Relaxed structures: Fd-3m ZnAl2O4(100) on R-3m Cs2O(10-14)

2 cells of ZnAl2O4(100) on 2 of Cs2O(10-14), with [010] along [20-2-1]; the film is strained by +3.1% and −0.5% in the plane and −1.1% along its normal. The learned potential PET-MAD placed the film on the substrate, for up to three pairs of terminations. DFT then relaxed up to 6 Å on each side of the interface, with the rest of the substrate held and the rest of the film rigid, and the same atoms of each slab alone.

The interface (36 Al, 28 Cs, 86 O and 18 Zn atoms), relaxed in r2SCAN+rVV10:
168
Lattice="0 8.0178 0 -8.3093 0 0 0 0 51.84" pbc="T T F"
Cs -6.251 0.737 6.725
Cs -2.096 0.737 6.725
Cs -6.241 4.386 7.032
Cs -2.086 4.386 7.032
O -4.178 2.345 7.4
O -0.023 2.345 7.4
O -6.236 5.192 9.749
O -2.081 5.192 9.749
Cs -4.16 7.126 9.822
Cs -0.005 7.126 9.822
Cs -8.308 3.229 9.983
Cs -4.153 3.229 9.983
Cs -6.232 5.491 12.642
Cs -2.077 5.491 12.642
Cs -6.232 1.339 12.749
Cs -2.077 1.339 12.749
O -4.155 7.424 12.695
O 0 7.424 12.695
Cs -4.155 7.644 15.525
Cs 0 7.644 15.525
O -6.232 1.559 15.578
O -2.077 1.559 15.578
Cs -4.155 3.492 15.632
Cs 0 3.492 15.632
Cs -6.232 1.779 18.408
Cs -2.077 1.779 18.408
O -4.155 3.712 18.461
O 0 3.712 18.461
Cs -6.232 5.645 18.515
Cs -2.077 5.645 18.515
Cs -4.191 7.826 21.05
Cs -4.14 3.983 21.29
Cs -0.03 3.991 21.309
O -1.991 5.973 21.297
O -6.268 5.871 21.422
Cs -8.23 7.824 21.458
O -4.298 0.842 23.516
Cs -2.336 6.577 24.101
Cs -6.237 2.527 24.273
Cs -5.967 6.645 24.322
O -0.101 0.379 24.385
Cs -2.306 2.312 24.406
Al -0.029 0.447 26.08
O -2.45 4.663 26.461
O -6.726 0.767 26.558
O -1.557 0.302 26.849
O -5.62 4.235 26.848
Al -3.96 4.348 27.134
Zn -1.318 5.178 27.909
Zn -5.599 1.035 27.965
Al -1.823 0.538 28.613
Al -6.161 4.541 28.646
O -1.728 2.443 28.681
O -5.859 6.383 28.716
O -3.989 0.405 28.844
O -8.088 4.422 28.791
O -4.04 4.693 28.84
O -8.308 0.691 28.949
O -6.31 2.63 28.945
O -2.159 6.633 28.927
Al -8.235 2.468 29.033
Al -4.085 6.557 29.066
Zn -7.091 7.497 29.761
Zn -2.85 3.436 29.879
O -2.131 0.471 30.672
O -6.263 4.48 30.653
Al -4.014 0.598 30.819
Al -6.096 2.593 30.82
O -8.051 2.737 30.823
Al -8.16 4.606 30.834
Al -1.927 6.619 30.823
O -3.883 6.709 30.836
O -5.95 0.68 30.912
O -4.16 2.483 30.913
O -1.786 4.7 30.913
O -8.307 6.476 30.908
Zn -0.942 1.53 31.804
Zn -5.108 5.544 31.825
O -4.16 0.687 32.711
O -5.944 2.493 32.711
O -0.005 4.696 32.711
O -1.79 6.502 32.711
Al -6.091 0.587 32.811
Al -4.014 2.592 32.813
Al -1.937 4.596 32.811
Al -8.169 6.601 32.813
O -8.022 0.49 32.913
O -2.082 2.692 32.914
O -3.868 4.498 32.913
O -6.236 6.7 32.914
Zn -7.13 3.594 33.808
Zn -2.975 7.603 33.808
O -6.223 0.475 34.702
O -3.882 2.705 34.703
O -2.068 4.484 34.702
O -8.036 6.713 34.703
Al -8.168 0.587 34.804
Al -1.936 2.592 34.804
Al -4.013 4.596 34.804
Al -6.09 6.601 34.804
O -1.804 0.7 34.905
O -8.301 2.479 34.906
O -5.958 4.709 34.905
O -4.146 6.488 34.906
Zn -5.054 1.59 35.8
Zn -0.899 5.598 35.8
O -0.005 0.687 36.695
O -1.79 2.493 36.695
O -4.16 4.696 36.695
O -5.944 6.502 36.695
Al -1.937 0.587 36.795
Al -8.169 2.592 36.797
Al -6.091 4.596 36.795
Al -4.014 6.601 36.797
O -3.868 0.49 36.897
O -6.236 2.692 36.898
O -8.022 4.498 36.897
O -2.082 6.7 36.898
Zn -2.975 3.594 37.792
Zn -7.13 7.603 37.792
O -2.068 0.475 38.686
O -8.036 2.705 38.687
O -6.223 4.484 38.686
O -3.882 6.713 38.687
Al -4.013 0.587 38.788
Al -6.09 2.592 38.788
Al -8.168 4.596 38.788
Al -1.936 6.601 38.788
O -5.958 0.7 38.889
O -4.146 2.479 38.89
O -1.804 4.709 38.889
O -8.301 6.488 38.89
Zn -0.951 1.644 39.777
Zn -5.106 5.653 39.777
O -4.158 0.69 40.691
O -5.963 2.484 40.681
O -0.004 4.699 40.691
O -1.808 6.493 40.681
O -8.009 0.508 40.773
Al -6.073 0.583 40.778
Al -4.007 2.59 40.777
O -3.855 4.517 40.773
Al -1.919 4.591 40.778
Al -8.161 6.599 40.777
O -2.094 2.721 40.932
O -6.248 6.73 40.932
Zn -7.229 3.508 41.786
Zn -3.074 7.517 41.786
Al -8.221 0.674 42.557
O -3.953 2.784 42.641
Al -4.066 4.683 42.557
O -8.108 6.792 42.641
O -6.289 0.556 42.764
O -1.771 0.594 42.823
O -5.925 4.603 42.823
O -2.134 4.565 42.764
O -0.11 2.439 42.872
O -4.265 6.448 42.872
Al -1.991 2.639 42.962
Al -6.145 6.647 42.962
Zn -5.359 1.957 43.773
Zn -1.205 5.966 43.773
Al -2.093 0.547 44.601
Al -6.248 4.556 44.601
O -2.373 2.204 44.691
O -6.527 6.213 44.691
O -5.896 3.029 45.174
O -1.741 7.038 45.174

The strained slab of Fd-3m ZnAl2O4(100) alone (36 Al, 72 O and 18 Zn atoms), relaxed in r2SCAN+rVV10:
126
Lattice="0 8.0178 0 -8.3093 0 0 0 0 32" pbc="T T F"
O -2.474 4.7 6.646
O -6.595 0.637 6.655
O -1.513 0.148 7.087
O -5.705 4.222 7.077
Al -8.155 0.367 7.184
Al -4.036 4.431 7.17
Zn -5.486 1.194 8.015
Zn -1.34 5.212 8.005
Al -2.001 0.524 8.801
Al -6.167 4.546 8.803
O -1.728 2.375 8.92
O -5.885 6.394 8.934
O -3.967 0.423 9.008
O -8.211 0.694 8.964
O -8.13 4.436 9.006
O -4.067 4.703 8.96
O -6.329 2.625 9.136
O -2.179 6.628 9.147
Al -8.256 2.526 9.23
Al -4.103 6.535 9.238
Zn -2.888 3.484 9.995
Zn -7.043 7.495 10.011
O -2.123 0.47 10.852
O -6.282 4.479 10.85
Al -4.018 0.608 11.01
Al -6.098 2.606 11.002
O -8.062 2.716 11.01
Al -8.178 4.615 11.009
Al -1.945 6.613 11.005
O -3.908 6.727 11.017
O -5.955 0.695 11.106
O -4.161 2.492 11.091
O -1.803 4.7 11.105
O -0.009 6.498 11.094
Zn -0.967 1.541 12.005
Zn -5.123 5.548 12.006
O -4.172 0.698 12.897
O -5.957 2.503 12.897
O -0.018 4.706 12.897
O -1.802 6.512 12.897
Al -6.104 0.598 12.997
Al -4.026 2.603 12.998
Al -1.949 4.607 12.997
Al -8.181 6.611 12.998
O -8.035 0.5 13.099
O -2.094 2.702 13.099
O -3.88 4.509 13.099
O -6.249 6.711 13.099
Zn -7.143 3.604 13.993
Zn -2.988 7.613 13.993
O -6.236 0.485 14.888
O -3.894 2.715 14.889
O -2.081 4.494 14.888
O -8.049 6.724 14.889
Al -8.181 0.597 14.99
Al -1.948 2.602 14.99
Al -4.026 4.606 14.99
Al -6.103 6.611 14.99
O -1.816 0.711 15.09
O -0.004 2.489 15.092
O -5.971 4.719 15.09
O -4.158 6.498 15.092
Zn -5.066 1.6 15.986
Zn -0.911 5.609 15.986
O -0.018 0.698 16.881
O -1.802 2.503 16.881
O -4.172 4.706 16.881
O -5.957 6.512 16.881
Al -1.949 0.598 16.981
Al -8.181 2.603 16.982
Al -6.104 4.607 16.981
Al -4.026 6.611 16.982
O -3.88 0.5 17.083
O -6.249 2.702 17.083
O -8.035 4.509 17.083
O -2.094 6.711 17.083
Zn -2.988 3.604 17.977
Zn -7.143 7.613 17.977
O -2.081 0.485 18.872
O -8.049 2.715 18.873
O -6.236 4.494 18.872
O -3.894 6.724 18.873
Al -4.026 0.597 18.974
Al -6.103 2.602 18.974
Al -8.181 4.606 18.974
Al -1.948 6.611 18.974
O -5.971 0.711 19.074
O -4.158 2.489 19.076
O -1.816 4.719 19.074
O -0.004 6.498 19.076
Zn -0.964 1.654 19.963
Zn -5.118 5.663 19.963
O -4.171 0.701 20.877
O -5.975 2.494 20.866
O -0.016 4.71 20.877
O -1.82 6.503 20.866
O -8.022 0.518 20.959
Al -6.086 0.593 20.964
Al -4.019 2.6 20.962
O -3.867 4.527 20.959
Al -1.931 4.602 20.964
Al -8.174 6.609 20.962
O -2.106 2.732 21.118
O -6.261 6.74 21.118
Zn -7.241 3.518 21.972
Zn -3.087 7.527 21.972
Al -8.233 0.684 22.743
Al -4.079 4.693 22.743
O -3.966 2.794 22.827
O -8.12 6.803 22.827
O -6.301 0.566 22.95
O -2.146 4.575 22.95
O -1.783 0.604 23.008
O -5.938 4.613 23.008
O -0.123 2.45 23.057
Al -2.003 2.649 23.148
O -4.277 6.459 23.057
Al -6.158 6.658 23.148
Zn -5.372 1.967 23.959
Zn -1.217 5.976 23.959
Al -2.106 0.557 24.787
Al -6.26 4.566 24.787
O -2.385 2.214 24.876
O -6.54 6.223 24.876
O -5.908 3.039 25.359
O -1.754 7.048 25.359
